Relaxed crystal structures

AgCoF6 (P-1), relaxed in r2SCAN+rVV10:
{"group": "P-1", "cell": {"a": 4.85, "b": 4.89, "c": 5.345, "alpha": 64.69, "beta": 89.16, "gamma": 63.57}, "sites": [["Ag", "1a", 0, 0, 0], ["Co", "1f", 0.5, 0, 0.5], ["F", "2i", 0.1131, 0.141, 0.2587], ["F", "2i", 0.2485, 0.1702, 0.7465], ["F", "2i", 0.4573, 0.4145, 0.2858]]}

Cs2AgF4 (Cmce), relaxed in r2SCAN+rVV10:
{"group": "Cmce", "cell": {"a": 14.219, "b": 6.371, "c": 6.371}, "sites": [["Ag", "4a", 0, 0, 0], ["Cs", "8d", 0.3563, 0, 0], ["F", "8d", 0.1501, 0, 0], ["F", "8f", 0, 0.233, 0.233]]}

AgMnF6 (P-1), relaxed in r2SCAN+rVV10:
{"group": "P-1", "cell": {"a": 4.852, "b": 5.03, "c": 5.245, "alpha": 66.36, "beta": 89.17, "gamma": 59.11}, "sites": [["Ag", "1a", 0, 0, 0], ["Mn", "1f", 0.5, 0, 0.5], ["F", "2i", 0.1142, 0.1634, 0.2715], ["F", "2i", 0.2683, 0.1733, 0.7318], ["F", "2i", 0.4591, 0.4026, 0.287]]}

AgRhF6 (P-1), relaxed in r2SCAN+rVV10:
{"group": "P-1", "cell": {"a": 4.925, "b": 4.988, "c": 5.509, "alpha": 65.1, "beta": 88.62, "gamma": 60.05}, "sites": [["Ag", "1a", 0, 0, 0], ["Rh", "1f", 0.5, 0, 0.5], ["F", "2i", 0.1081, 0.1631, 0.2766], ["F", "2i", 0.2642, 0.18, 0.7369], ["F", "2i", 0.4599, 0.431, 0.2754]]}

AgRhF6 (R-3), relaxed in r2SCAN+rVV10:
{"group": "R-3", "cell": {"a": 4.959, "c": 14.398}, "sites": [["Rh", "3a", 0, 0, 0], ["Ag", "3b", 0, 0, 0.5], ["F", "18f", 0.3242, 0.2994, 0.0767]]}

AgIrF6 (R-3), relaxed in r2SCAN+rVV10:
{"group": "R-3", "cell": {"a": 5.058, "c": 14.756}, "sites": [["Ir", "3a", 0, 0, 0], ["Ag", "3b", 0, 0, 0.5], ["F", "18f", 0.3207, 0.2842, 0.0759]]}

AgPtF6 (P-1), relaxed in r2SCAN+rVV10:
{"group": "P-1", "cell": {"a": 4.984, "b": 5.057, "c": 5.431, "alpha": 68.09, "beta": 89.21, "gamma": 58.31}, "sites": [["Ag", "1a", 0, 0, 0], ["Pt", "1f", 0.5, 0, 0.5], ["F", "2i", 0.0991, 0.1681, 0.2718], ["F", "2i", 0.259, 0.1885, 0.7399], ["F", "2i", 0.4556, 0.425, 0.2724]]}

AgRhF6 (P42/mcm), relaxed in r2SCAN+rVV10:
{"group": "P4_2/mcm", "cell": {"a": 4.855, "c": 8.771}, "sites": [["Rh", "2a", 0, 0, 0], ["Ag", "2d", 0.5, 0.5, 0.25], ["F", "8o", 0.1975, 0.1975, 0.1478], ["F", "4j", 0.2765, 0.2765, 0.5]]}
